Relaxed crystal structures

Ca7MgMo8O32 (I-4), relaxed in r2SCANh:
{"group": "I-4", "cell": {"a": 7.336, "c": 22.515}, "sites": [["Ca", "2a", 0, 0, 0], ["Ca", "2b", 0, 0, 0.5], ["Ca", "2c", 0, 0.5, 0.25], ["Ca", "8g", 0.2486, 0.2503, 0.6262], ["Mg", "2d", 0, 0.5, 0.75], ["Mo", "4e", 0, 0, 0.2497], ["Mo", "4f", 0, 0.5, 0.5001], ["Mo", "8g", 0.2457, 0.2532, 0.8712], ["O", "8g", 0.0386, 0.804, 0.2935], ["O", "8g", 0.0415, 0.7966, 0.7908], ["O", "8g", 0.0485, 0.3025, 0.5423], ["O", "8g", 0.0488, 0.3042, 0.0426], ["O", "8g", 0.0494, 0.6941, 0.6713], ["O", "8g", 0.0509, 0.7106, 0.1697], ["O", "8g", 0.054, 0.2061, 0.916], ["O", "8g", 0.0594, 0.2013, 0.4146]]}

Ca7GeMo8O32 (P1), relaxed in r2SCANh:
{"group": "P1", "cell": {"a": 7.37, "b": 12.554, "c": 7.401, "alpha": 72.41, "beta": 90.61, "gamma": 106.95}, "sites": [["Ge", "1a", 0.6791, 0.1402, 0.6022], ["Ca", "1a", 0.5668, 0.3801, 0.6894], ["Ca", "1a", 0.9375, 0.6269, 0.8094], ["Ca", "1a", 0.8082, 0.8771, 0.9317], ["Ca", "1a", 0.1891, 0.1247, 0.0693], ["Ca", "1a", 0.0648, 0.374, 0.1893], ["Ca", "1a", 0.4381, 0.6268, 0.3107], ["Ca", "1a", 0.3136, 0.8743, 0.4392], ["Mo", "1a", 0.2031, 0.1238, 0.5706], ["Mo", "1a", 0.0649, 0.3721, 0.6883], ["Mo", "1a", 0.4379, 0.6249, 0.8118], ["Mo", "1a", 0.3037, 0.8721, 0.9415], ["Mo", "1a", 0.6906, 0.1261, 0.0642], ["Mo", "1a", 0.5687, 0.3823, 0.1836], ["Mo", "1a", 0.937, 0.627, 0.3104], ["Mo", "1a", 0.811, 0.8727, 0.4318], ["O", "1a", 0.0741, 0.2214, 0.4806], ["O", "1a", 0.2241, 0.2928, 0.7826], ["O", "1a", 0.053, 0.4548, 0.8391], ["O", "1a", 0.1987, 0.0451, 0.4087], ["O", "1a", 0.4499, 0.2005, 0.5963], ["O", "1a", 0.8216, 0.2852, 0.6816], ["O", "1a", 0.15, 0.4587, 0.4534], ["O", "1a", 0.0956, 0.0415, 0.8014], ["O", "1a", 0.2817, 0.7088, 0.7255], ["O", "1a", 0.4659, 0.7917, 0.025], ["O", "1a", 0.3004, 0.9574, 0.0916], ["O", "1a", 0.4378, 0.5412, 0.6576], ["O", "1a", 0.6746, 0.7093, 0.8164], ["O", "1a", 0.066, 0.7872, 0.9363], ["O", "1a", 0.3847, 0.9573, 0.7041], ["O", "1a", 0.3481, 0.5397, 0.0491], ["O", "1a", 0.5392, 0.2128, 0.9808], ["O", "1a", 0.7231, 0.2995, 0.2728], ["O", "1a", 0.5569, 0.4608, 0.3444], ["O", "1a", 0.6867, 0.0503, 0.8901], ["O", "1a", 0.9295, 0.2089, 0.0727], ["O", "1a", 0.3343, 0.2925, 0.1854], ["O", "1a", 0.652, 0.4657, 0.9429], ["O", "1a", 0.5959, 0.0324, 0.2886], ["O", "1a", 0.7811, 0.7108, 0.2219], ["O", "1a", 0.9677, 0.7881, 0.5183], ["O", "1a", 0.8156, 0.9524, 0.5881], ["O", "1a", 0.939, 0.5412, 0.1599], ["O", "1a", 0.1766, 0.7095, 0.3126], ["O", "1a", 0.5707, 0.7881, 0.434], ["O", "1a", 0.8976, 0.9611, 0.1931], ["O", "1a", 0.8511, 0.5416, 0.548]]}

Ca7VMo8O32 (P1), relaxed in r2SCANh:
{"group": "P1", "cell": {"a": 7.333, "b": 12.505, "c": 7.339, "alpha": 72.26, "beta": 90.1, "gamma": 106.78}, "sites": [["V", "1a", 0.7093, 0.1581, 0.5691], ["Ca", "1a", 0.5628, 0.3762, 0.6922], ["Ca", "1a", 0.9369, 0.6272, 0.8123], ["Ca", "1a", 0.8081, 0.8781, 0.9287], ["Ca", "1a", 0.1875, 0.1237, 0.0625], ["Ca", "1a", 0.0616, 0.3735, 0.1911], ["Ca", "1a", 0.4392, 0.627, 0.3114], ["Ca", "1a", 0.3152, 0.8769, 0.4354], ["Mo", "1a", 0.1902, 0.1249, 0.5618], ["Mo", "1a", 0.0641, 0.3749, 0.6901], ["Mo", "1a", 0.4365, 0.6251, 0.8138], ["Mo", "1a", 0.3097, 0.8753, 0.9345], ["Mo", "1a", 0.6902, 0.125, 0.0559], ["Mo", "1a", 0.5616, 0.3686, 0.1986], ["Mo", "1a", 0.9384, 0.6273, 0.3109], ["Mo", "1a", 0.8102, 0.8784, 0.4304], ["O", "1a", 0.0238, 0.2064, 0.4861], ["O", "1a", 0.2197, 0.2896, 0.776], ["O", "1a", 0.0589, 0.459, 0.8425], ["O", "1a", 0.1882, 0.0415, 0.4065], ["O", "1a", 0.4339, 0.2031, 0.5746], ["O", "1a", 0.8213, 0.2945, 0.677], ["O", "1a", 0.1541, 0.4596, 0.4516], ["O", "1a", 0.1016, 0.0378, 0.7989], ["O", "1a", 0.2801, 0.7091, 0.7243], ["O", "1a", 0.4677, 0.7915, 0.0228], ["O", "1a", 0.3136, 0.9624, 0.0863], ["O", "1a", 0.4412, 0.5396, 0.662], ["O", "1a", 0.6753, 0.7078, 0.8181], ["O", "1a", 0.0697, 0.7899, 0.9353], ["O", "1a", 0.3962, 0.9576, 0.6958], ["O", "1a", 0.348, 0.5392, 0.0536], ["O", "1a", 0.5361, 0.2128, 0.9816], ["O", "1a", 0.7192, 0.2841, 0.2956], ["O", "1a", 0.5567, 0.4552, 0.3468], ["O", "1a", 0.6972, 0.0542, 0.8785], ["O", "1a", 0.9274, 0.213, 0.0596], ["O", "1a", 0.3202, 0.2854, 0.1992], ["O", "1a", 0.6512, 0.454, 0.9598], ["O", "1a", 0.6042, 0.0367, 0.2927], ["O", "1a", 0.7803, 0.7098, 0.2211], ["O", "1a", 0.9655, 0.7932, 0.5193], ["O", "1a", 0.8074, 0.9601, 0.5858], ["O", "1a", 0.9418, 0.5401, 0.1617], ["O", "1a", 0.1775, 0.7109, 0.3147], ["O", "1a", 0.5721, 0.7901, 0.4337], ["O", "1a", 0.8969, 0.9634, 0.1867], ["O", "1a", 0.8496, 0.5425, 0.5514]]}

Ca7GaMo8O32 (P1), relaxed in r2SCANh:
{"group": "P1", "cell": {"a": 7.365, "b": 12.494, "c": 7.394, "alpha": 72.49, "beta": 90.42, "gamma": 107.14}, "sites": [["Ga", "1a", 0.6539, 0.1283, 0.6257], ["Ca", "1a", 0.5655, 0.3783, 0.6891], ["Ca", "1a", 0.9375, 0.6255, 0.8101], ["Ca", "1a", 0.811, 0.8771, 0.9333], ["Ca", "1a", 0.1884, 0.125, 0.0688], ["Ca", "1a", 0.0624, 0.3728, 0.191], ["Ca", "1a", 0.4375, 0.6252, 0.3124], ["Ca", "1a", 0.3134, 0.8743, 0.44], ["Mo", "1a", 0.1975, 0.1233, 0.569], ["Mo", "1a", 0.0614, 0.3693, 0.6885], ["Mo", "1a", 0.4381, 0.6245, 0.8123], ["Mo", "1a", 0.3104, 0.8757, 0.9389], ["Mo", "1a", 0.6902, 0.1257, 0.0679], ["Mo", "1a", 0.5674, 0.3792, 0.1856], ["Mo", "1a", 0.9365, 0.6254, 0.3116], ["Mo", "1a", 0.8112, 0.8755, 0.4342], ["O", "1a", 0.0641, 0.2182, 0.4813], ["O", "1a", 0.2225, 0.2903, 0.7809], ["O", "1a", 0.0524, 0.4537, 0.8389], ["O", "1a", 0.1935, 0.0418, 0.4101], ["O", "1a", 0.4461, 0.2012, 0.5887], ["O", "1a", 0.8194, 0.2818, 0.6836], ["O", "1a", 0.1477, 0.4576, 0.453], ["O", "1a", 0.0987, 0.0394, 0.8035], ["O", "1a", 0.2833, 0.7095, 0.7253], ["O", "1a", 0.4663, 0.792, 0.0255], ["O", "1a", 0.3041, 0.9582, 0.0934], ["O", "1a", 0.439, 0.541, 0.6575], ["O", "1a", 0.6755, 0.7095, 0.8175], ["O", "1a", 0.0737, 0.791, 0.9305], ["O", "1a", 0.4017, 0.9645, 0.7001], ["O", "1a", 0.3471, 0.5394, 0.0498], ["O", "1a", 0.5373, 0.2109, 0.9799], ["O", "1a", 0.7199, 0.2949, 0.2719], ["O", "1a", 0.5589, 0.4601, 0.3445], ["O", "1a", 0.6852, 0.0467, 0.8953], ["O", "1a", 0.9299, 0.2092, 0.0713], ["O", "1a", 0.3307, 0.29, 0.1881], ["O", "1a", 0.6503, 0.4636, 0.9446], ["O", "1a", 0.5965, 0.0346, 0.2952], ["O", "1a", 0.7834, 0.7107, 0.2207], ["O", "1a", 0.9667, 0.7903, 0.5204], ["O", "1a", 0.8123, 0.9564, 0.5903], ["O", "1a", 0.9397, 0.5405, 0.1589], ["O", "1a", 0.1758, 0.7094, 0.3138], ["O", "1a", 0.572, 0.7891, 0.4346], ["O", "1a", 0.8961, 0.9627, 0.1938], ["O", "1a", 0.8494, 0.541, 0.5499]]}

Ca7PbMo8O32 (I-4), relaxed in r2SCAN:
{"group": "I-4", "cell": {"a": 7.432, "c": 22.949}, "sites": [["Ca", "2a", 0, 0, 0], ["Ca", "2b", 0, 0, 0.5], ["Ca", "2c", 0, 0.5, 0.25], ["Ca", "8g", 0.249, 0.2507, 0.1239], ["Pb", "2d", 0, 0.5, 0.75], ["Mo", "4e", 0, 0, 0.2504], ["Mo", "4f", 0, 0.5, 0.0002], ["Mo", "8g", 0.2468, 0.7472, 0.1219], ["O", "8g", 0.0433, 0.6966, 0.4578], ["O", "8g", 0.0438, 0.6951, 0.9578], ["O", "8g", 0.0502, 0.1891, 0.7053], ["O", "8g", 0.0497, 0.7937, 0.0804], ["O", "8g", 0.0525, 0.1959, 0.2093], ["O", "8g", 0.0534, 0.7972, 0.5816], ["O", "8g", 0.0561, 0.3016, 0.3347], ["O", "8g", 0.0569, 0.2868, 0.836]]}

Ca7ZnMo8O32 (P1), relaxed in r2SCAN:
{"group": "P1", "cell": {"a": 7.394, "b": 12.44, "c": 7.358, "alpha": 73.69, "beta": 90.11, "gamma": 108.29}, "sites": [["Zn", "1a", 0.648, 0.1434, 0.5351], ["Ca", "1a", 0.5597, 0.3728, 0.6878], ["Ca", "1a", 0.9419, 0.6253, 0.8111], ["Ca", "1a", 0.8174, 0.8768, 0.9412], ["Ca", "1a", 0.1851, 0.1231, 0.0684], ["Ca", "1a", 0.0595, 0.3736, 0.1827], ["Ca", "1a", 0.4362, 0.6255, 0.312], ["Ca", "1a", 0.3195, 0.8763, 0.4479], ["Mo", "1a", 0.1818, 0.1242, 0.5677], ["Mo", "1a", 0.0463, 0.3587, 0.6822], ["Mo", "1a", 0.4402, 0.6257, 0.8098], ["Mo", "1a", 0.3312, 0.8862, 0.9388], ["Mo", "1a", 0.6807, 0.1237, 0.081], ["Mo", "1a", 0.5612, 0.375, 0.1845], ["Mo", "1a", 0.9379, 0.625, 0.3137], ["Mo", "1a", 0.819, 0.8732, 0.4459], ["O", "1a", 0.0335, 0.2085, 0.4719], ["O", "1a", 0.2118, 0.2834, 0.7703], ["O", "1a", 0.0399, 0.4461, 0.8331], ["O", "1a", 0.189, 0.0366, 0.4175], ["O", "1a", 0.4291, 0.2123, 0.5571], ["O", "1a", 0.8033, 0.269, 0.6708], ["O", "1a", 0.1412, 0.4515, 0.45], ["O", "1a", 0.1042, 0.041, 0.8098], ["O", "1a", 0.2843, 0.7075, 0.7219], ["O", "1a", 0.468, 0.7911, 0.0237], ["O", "1a", 0.3152, 0.9622, 0.1084], ["O", "1a", 0.441, 0.5386, 0.6564], ["O", "1a", 0.6823, 0.7103, 0.8176], ["O", "1a", 0.0931, 0.7999, 0.9259], ["O", "1a", 0.4251, 0.9755, 0.7001], ["O", "1a", 0.3447, 0.5392, 0.0462], ["O", "1a", 0.5334, 0.2099, 0.9794], ["O", "1a", 0.7161, 0.2907, 0.2759], ["O", "1a", 0.5574, 0.4618, 0.3372], ["O", "1a", 0.6734, 0.0258, 0.9482], ["O", "1a", 0.9253, 0.2101, 0.0602], ["O", "1a", 0.3196, 0.2907, 0.1794], ["O", "1a", 0.6501, 0.4601, 0.9469], ["O", "1a", 0.6036, 0.053, 0.3314], ["O", "1a", 0.7885, 0.7112, 0.2218], ["O", "1a", 0.9713, 0.7866, 0.5278], ["O", "1a", 0.82, 0.9583, 0.6005], ["O", "1a", 0.9428, 0.541, 0.155], ["O", "1a", 0.1798, 0.7079, 0.3205], ["O", "1a", 0.5753, 0.7899, 0.4385], ["O", "1a", 0.9033, 0.9605, 0.2076], ["O", "1a", 0.8447, 0.5375, 0.5501]]}

Ca7BeMo8O32 (P1), relaxed in r2SCAN:
{"group": "P1", "cell": {"a": 7.328, "b": 12.53, "c": 7.429, "alpha": 72.03, "beta": 91.23, "gamma": 106.38}, "sites": [["Be", "1a", 0.6575, 0.1633, 0.6995], ["Ca", "1a", 0.5727, 0.3844, 0.6876], ["Ca", "1a", 0.9364, 0.6275, 0.8088], ["Ca", "1a", 0.8033, 0.8816, 0.9241], ["Ca", "1a", 0.1968, 0.1249, 0.0718], ["Ca", "1a", 0.0705, 0.372, 0.1947], ["Ca", "1a", 0.439, 0.6269, 0.3108], ["Ca", "1a", 0.3111, 0.8737, 0.442], ["Mo", "1a", 0.2218, 0.1197, 0.5769], ["Mo", "1a", 0.0678, 0.368, 0.6892], ["Mo", "1a", 0.438, 0.6239, 0.8132], ["Mo", "1a", 0.2975, 0.8709, 0.9443], ["Mo", "1a", 0.7002, 0.1204, 0.0762], ["Mo", "1a", 0.5773, 0.3831, 0.1837], ["Mo", "1a", 0.9365, 0.6284, 0.3085], ["Mo", "1a", 0.8066, 0.8788, 0.4274], ["O", "1a", 0.1053, 0.2258, 0.4855], ["O", "1a", 0.2351, 0.2927, 0.7886], ["O", "1a", 0.0494, 0.45, 0.8388], ["O", "1a", 0.1971, 0.0435, 0.408], ["O", "1a", 0.4723, 0.1911, 0.6126], ["O", "1a", 0.8244, 0.2804, 0.6762], ["O", "1a", 0.1513, 0.4577, 0.456], ["O", "1a", 0.1002, 0.0405, 0.8024], ["O", "1a", 0.277, 0.7073, 0.7259], ["O", "1a", 0.4651, 0.7911, 0.0255], ["O", "1a", 0.3007, 0.9574, 0.0954], ["O", "1a", 0.4382, 0.5419, 0.656], ["O", "1a", 0.6742, 0.7106, 0.8164], ["O", "1a", 0.0588, 0.785, 0.941], ["O", "1a", 0.372, 0.9533, 0.7062], ["O", "1a", 0.3478, 0.5384, 0.0504], ["O", "1a", 0.555, 0.2124, 0.9822], ["O", "1a", 0.7328, 0.2996, 0.2715], ["O", "1a", 0.5584, 0.4589, 0.3482], ["O", "1a", 0.6843, 0.059, 0.8753], ["O", "1a", 0.9378, 0.207, 0.0802], ["O", "1a", 0.3445, 0.2911, 0.1828], ["O", "1a", 0.6548, 0.4678, 0.9405], ["O", "1a", 0.5949, 0.0313, 0.2989], ["O", "1a", 0.7778, 0.713, 0.2188], ["O", "1a", 0.9657, 0.7931, 0.5127], ["O", "1a", 0.8112, 0.9562, 0.5859], ["O", "1a", 0.9381, 0.5404, 0.161], ["O", "1a", 0.1772, 0.7105, 0.3126], ["O", "1a", 0.5684, 0.7896, 0.4341], ["O", "1a", 0.8834, 0.9692, 0.1827], ["O", "1a", 0.8521, 0.5448, 0.5472]]}

Ca7AlMo8O32 (P1), relaxed in r2SCANh:
{"group": "P1", "cell": {"a": 7.256, "b": 12.442, "c": 7.332, "alpha": 74.88, "beta": 90.35, "gamma": 107.89}, "sites": [["Al", "1a", 0.7, 0.1841, 0.489], ["Ca", "1a", 0.5552, 0.3703, 0.6799], ["Ca", "1a", 0.9397, 0.6278, 0.8084], ["Ca", "1a", 0.8183, 0.8791, 0.9418], ["Ca", "1a", 0.1831, 0.1199, 0.0721], ["Ca", "1a", 0.0648, 0.3789, 0.1694], ["Ca", "1a", 0.4375, 0.6303, 0.3104], ["Ca", "1a", 0.3195, 0.882, 0.4533], ["Mo", "1a", 0.176, 0.1246, 0.568], ["Mo", "1a", 0.0467, 0.358, 0.6679], ["Mo", "1a", 0.4387, 0.626, 0.8086], ["Mo", "1a", 0.3227, 0.8805, 0.9511], ["Mo", "1a", 0.6798, 0.1233, 0.085], ["Mo", "1a", 0.5569, 0.3765, 0.1794], ["Mo", "1a", 0.9378, 0.6289, 0.3114], ["Mo", "1a", 0.8197, 0.875, 0.4469], ["O", "1a", -0.0162, 0.2003, 0.4799], ["O", "1a", 0.2143, 0.2823, 0.7524], ["O", "1a", 0.0417, 0.4428, 0.8237], ["O", "1a", 0.1827, 0.0405, 0.4069], ["O", "1a", 0.4526, 0.201, 0.5445], ["O", "1a", 0.7906, 0.2764, 0.6584], ["O", "1a", 0.1424, 0.4501, 0.4429], ["O", "1a", 0.1092, 0.0461, 0.8145], ["O", "1a", 0.2783, 0.7056, 0.7241], ["O", "1a", 0.4685, 0.789, 0.0295], ["O", "1a", 0.3261, 0.9656, 0.1175], ["O", "1a", 0.4418, 0.5401, 0.6524], ["O", "1a", 0.6825, 0.7092, 0.8193], ["O", "1a", 0.0795, 0.7937, 0.9469], ["O", "1a", 0.4019, 0.9565, 0.7163], ["O", "1a", 0.3452, 0.54, 0.0418], ["O", "1a", 0.5365, 0.213, 0.9872], ["O", "1a", 0.7341, 0.3031, 0.272], ["O", "1a", 0.5515, 0.4623, 0.3319], ["O", "1a", 0.6715, 0.0285, 0.9466], ["O", "1a", 0.9242, 0.2114, 0.0515], ["O", "1a", 0.3133, 0.2919, 0.1803], ["O", "1a", 0.6443, 0.4575, 0.9458], ["O", "1a", 0.6205, 0.0735, 0.3451], ["O", "1a", 0.7816, 0.7125, 0.2269], ["O", "1a", 0.973, 0.7878, 0.527], ["O", "1a", 0.8193, 0.9554, 0.6083], ["O", "1a", 0.9424, 0.545, 0.1509], ["O", "1a", 0.1818, 0.7096, 0.3234], ["O", "1a", 0.5723, 0.7933, 0.4431], ["O", "1a", 0.8917, 0.9625, 0.2097], ["O", "1a", 0.8452, 0.5401, 0.5428]]}

Ca7AlMo8O32 (P1), relaxed in r2SCAN:
{"group": "P1", "cell": {"a": 7.268, "b": 12.465, "c": 7.348, "alpha": 74.82, "beta": 90.37, "gamma": 107.88}, "sites": [["Al", "1a", 0.7002, 0.184, 0.488], ["Ca", "1a", 0.5559, 0.3705, 0.6796], ["Ca", "1a", 0.9402, 0.6275, 0.8081], ["Ca", "1a", 0.8184, 0.8788, 0.9413], ["Ca", "1a", 0.1838, 0.1204, 0.0709], ["Ca", "1a", 0.0652, 0.3788, 0.169], ["Ca", "1a", 0.4379, 0.6301, 0.3102], ["Ca", "1a", 0.3202, 0.8819, 0.4527], ["Mo", "1a", 0.1765, 0.125, 0.5669], ["Mo", "1a", 0.0475, 0.3593, 0.6678], ["Mo", "1a", 0.4392, 0.6257, 0.8084], ["Mo", "1a", 0.3233, 0.8804, 0.9506], ["Mo", "1a", 0.68, 0.1232, 0.084], ["Mo", "1a", 0.5577, 0.3776, 0.1786], ["Mo", "1a", 0.9383, 0.6288, 0.3111], ["Mo", "1a", 0.8199, 0.8747, 0.4464], ["O", "1a", -0.0154, 0.1996, 0.4775], ["O", "1a", 0.2149, 0.2823, 0.7508], ["O", "1a", 0.0424, 0.4436, 0.8253], ["O", "1a", 0.1835, 0.0405, 0.4066], ["O", "1a", 0.4525, 0.2009, 0.5448], ["O", "1a", 0.7916, 0.2763, 0.657], ["O", "1a", 0.1429, 0.4509, 0.4413], ["O", "1a", 0.1093, 0.0461, 0.8133], ["O", "1a", 0.2785, 0.7057, 0.7241], ["O", "1a", 0.4695, 0.7885, 0.0292], ["O", "1a", 0.326, 0.9657, 0.1169], ["O", "1a", 0.4414, 0.5397, 0.6516], ["O", "1a", 0.6836, 0.7094, 0.8182], ["O", "1a", 0.0792, 0.7937, 0.9461], ["O", "1a", 0.4025, 0.9567, 0.715], ["O", "1a", 0.3465, 0.5394, 0.0427], ["O", "1a", 0.5361, 0.2129, 0.985], ["O", "1a", 0.7347, 0.3032, 0.2714], ["O", "1a", 0.5526, 0.4627, 0.3333], ["O", "1a", 0.6719, 0.028, 0.9455], ["O", "1a", 0.9252, 0.2116, 0.0505], ["O", "1a", 0.3136, 0.2915, 0.1812], ["O", "1a", 0.6452, 0.4578, 0.9435], ["O", "1a", 0.6201, 0.0733, 0.3448], ["O", "1a", 0.7818, 0.7128, 0.2267], ["O", "1a", 0.9743, 0.7877, 0.5268], ["O", "1a", 0.8193, 0.9553, 0.608], ["O", "1a", 0.9425, 0.5448, 0.1499], ["O", "1a", 0.1829, 0.7099, 0.3225], ["O", "1a", 0.5717, 0.793, 0.4422], ["O", "1a", 0.8928, 0.9629, 0.2088], ["O", "1a", 0.8461, 0.5397, 0.5435]]}

Ca7HgMo8O32 (I-4), relaxed in r2SCANh:
{"group": "I-4", "cell": {"a": 7.38, "c": 22.722}, "sites": [["Ca", "2a", 0, 0, 0], ["Ca", "2b", 0, 0, 0.5], ["Ca", "2c", 0, 0.5, 0.25], ["Ca", "8g", 0.2494, 0.2499, 0.6251], ["Hg", "2d", 0, 0.5, 0.75], ["Mo", "4e", 0, 0, 0.2499], ["Mo", "4f", 0, 0.5, 0.0001], ["Mo", "8g", 0.2493, 0.7501, 0.1251], ["O", "8g", 0.0453, 0.8041, 0.2922], ["O", "8g", 0.0453, 0.805, 0.793], ["O", "8g", 0.0461, 0.304, 0.0423], ["O", "8g", 0.046, 0.3042, 0.5422], ["O", "8g", 0.0533, 0.7037, 0.1672], ["O", "8g", 0.054, 0.2039, 0.9172], ["O", "8g", 0.0536, 0.7056, 0.6673], ["O", "8g", 0.0546, 0.2046, 0.4173]]}

Ca7SnMo8O32 (I-4), relaxed in r2SCANh:
{"group": "I-4", "cell": {"a": 7.404, "c": 22.831}, "sites": [["Ca", "2a", 0, 0, 0], ["Ca", "2b", 0, 0, 0.5], ["Ca", "2c", 0, 0.5, 0.25], ["Ca", "8g", 0.2494, 0.2505, 0.1244], ["Sn", "2d", 0, 0.5, 0.75], ["Mo", "4e", 0, 0, 0.2499], ["Mo", "4f", 0, 0.5, 0.0001], ["Mo", "8g", 0.2481, 0.2519, 0.3769], ["O", "8g", 0.0443, 0.6959, 0.4578], ["O", "8g", 0.0445, 0.6951, 0.9578], ["O", "8g", 0.0481, 0.1917, 0.7065], ["O", "8g", 0.0499, 0.1961, 0.2086], ["O", "8g", 0.0517, 0.7945, 0.0814], ["O", "8g", 0.0539, 0.7967, 0.582], ["O", "8g", 0.0561, 0.2907, 0.8348], ["O", "8g", 0.0555, 0.2991, 0.334]]}

Ca7NiMo8O32 (P1), relaxed in r2SCANh:
{"group": "P1", "cell": {"a": 7.333, "b": 12.449, "c": 7.333, "alpha": 74.16, "beta": 90.12, "gamma": 107.63}, "sites": [["Ni", "1a", 0.6945, 0.1682, 0.5047], ["Ca", "1a", 0.5616, 0.3723, 0.6835], ["Ca", "1a", 0.9411, 0.6269, 0.8094], ["Ca", "1a", 0.812, 0.8759, 0.9407], ["Ca", "1a", 0.1853, 0.1219, 0.0665], ["Ca", "1a", 0.0646, 0.3764, 0.1764], ["Ca", "1a", 0.4373, 0.6271, 0.3114], ["Ca", "1a", 0.3218, 0.8783, 0.4487], ["Mo", "1a", 0.1852, 0.126, 0.5656], ["Mo", "1a", 0.0526, 0.363, 0.6775], ["Mo", "1a", 0.4392, 0.6247, 0.81], ["Mo", "1a", 0.3189, 0.8775, 0.947], ["Mo", "1a", 0.6831, 0.125, 0.0773], ["Mo", "1a", 0.5611, 0.3764, 0.1798], ["Mo", "1a", 0.9387, 0.6272, 0.3117], ["Mo", "1a", 0.817, 0.8729, 0.4441], ["O", "1a", 0.0227, 0.2048, 0.4696], ["O", "1a", 0.2147, 0.2831, 0.7612], ["O", "1a", 0.0475, 0.4487, 0.8311], ["O", "1a", 0.1867, 0.0374, 0.4176], ["O", "1a", 0.4361, 0.2075, 0.5524], ["O", "1a", 0.8085, 0.2785, 0.6642], ["O", "1a", 0.1461, 0.4521, 0.4466], ["O", "1a", 0.1039, 0.0431, 0.8034], ["O", "1a", 0.2819, 0.7059, 0.7241], ["O", "1a", 0.4666, 0.7876, 0.0281], ["O", "1a", 0.3135, 0.9617, 0.1086], ["O", "1a", 0.4414, 0.5387, 0.6549], ["O", "1a", 0.6801, 0.7086, 0.8167], ["O", "1a", 0.078, 0.7925, 0.9403], ["O", "1a", 0.4014, 0.9588, 0.7119], ["O", "1a", 0.3474, 0.5387, 0.0455], ["O", "1a", 0.5355, 0.2119, 0.9773], ["O", "1a", 0.7268, 0.298, 0.2694], ["O", "1a", 0.5551, 0.4605, 0.3353], ["O", "1a", 0.6742, 0.0279, 0.944], ["O", "1a", 0.9273, 0.2113, 0.0541], ["O", "1a", 0.3207, 0.2908, 0.1786], ["O", "1a", 0.6493, 0.4599, 0.9446], ["O", "1a", 0.6082, 0.061, 0.3282], ["O", "1a", 0.7833, 0.7107, 0.2258], ["O", "1a", 0.9719, 0.7877, 0.5271], ["O", "1a", 0.8139, 0.9552, 0.601], ["O", "1a", 0.9431, 0.5426, 0.1539], ["O", "1a", 0.18, 0.7085, 0.3209], ["O", "1a", 0.5733, 0.7913, 0.4372], ["O", "1a", 0.901, 0.9609, 0.2077], ["O", "1a", 0.8474, 0.5391, 0.5459]]}

Ca7ZnMo8O32 (P1), no spin, relaxed in r2SCANh:
{"group": "P1", "cell": {"a": 7.381, "b": 12.42, "c": 7.344, "alpha": 73.69, "beta": 90.11, "gamma": 108.28}, "sites": [["Zn", "1a", 0.6483, 0.1441, 0.5333], ["Ca", "1a", 0.56, 0.3734, 0.6861], ["Ca", "1a", 0.9421, 0.6259, 0.8094], ["Ca", "1a", 0.8175, 0.8774, 0.9396], ["Ca", "1a", 0.1853, 0.1237, 0.0667], ["Ca", "1a", 0.0599, 0.3742, 0.181], ["Ca", "1a", 0.4365, 0.6261, 0.3103], ["Ca", "1a", 0.3197, 0.8769, 0.4462], ["Mo", "1a", 0.1823, 0.1248, 0.566], ["Mo", "1a", 0.0468, 0.3596, 0.6805], ["Mo", "1a", 0.4404, 0.6262, 0.8081], ["Mo", "1a", 0.3311, 0.8867, 0.9372], ["Mo", "1a", 0.6811, 0.1244, 0.0793], ["Mo", "1a", 0.5615, 0.3756, 0.1828], ["Mo", "1a", 0.9382, 0.6256, 0.312], ["Mo", "1a", 0.8192, 0.8737, 0.4442], ["O", "1a", 0.0345, 0.2089, 0.4703], ["O", "1a", 0.2115, 0.2841, 0.7685], ["O", "1a", 0.0403, 0.4466, 0.831], ["O", "1a", 0.1894, 0.0375, 0.4163], ["O", "1a", 0.429, 0.2127, 0.5558], ["O", "1a", 0.8046, 0.2701, 0.6689], ["O", "1a", 0.1415, 0.452, 0.4489], ["O", "1a", 0.1044, 0.0419, 0.8074], ["O", "1a", 0.285, 0.708, 0.7204], ["O", "1a", 0.4679, 0.792, 0.022], ["O", "1a", 0.3153, 0.9627, 0.1061], ["O", "1a", 0.4414, 0.5395, 0.6552], ["O", "1a", 0.6817, 0.7106, 0.816], ["O", "1a", 0.0938, 0.8007, 0.9242], ["O", "1a", 0.4249, 0.9757, 0.6993], ["O", "1a", 0.3451, 0.54, 0.0438], ["O", "1a", 0.5342, 0.2104, 0.9779], ["O", "1a", 0.716, 0.2915, 0.2742], ["O", "1a", 0.5575, 0.4622, 0.3349], ["O", "1a", 0.674, 0.0268, 0.947], ["O", "1a", 0.9249, 0.2105, 0.0588], ["O", "1a", 0.3207, 0.2915, 0.1776], ["O", "1a", 0.6503, 0.4605, 0.9458], ["O", "1a", 0.6038, 0.0538, 0.329], ["O", "1a", 0.7892, 0.7116, 0.2203], ["O", "1a", 0.9712, 0.7874, 0.526], ["O", "1a", 0.8199, 0.9585, 0.5984], ["O", "1a", 0.9431, 0.5418, 0.1538], ["O", "1a", 0.1793, 0.7083, 0.3189], ["O", "1a", 0.5761, 0.7906, 0.4368], ["O", "1a", 0.9035, 0.9609, 0.2067], ["O", "1a", 0.8451, 0.5384, 0.5477]]}
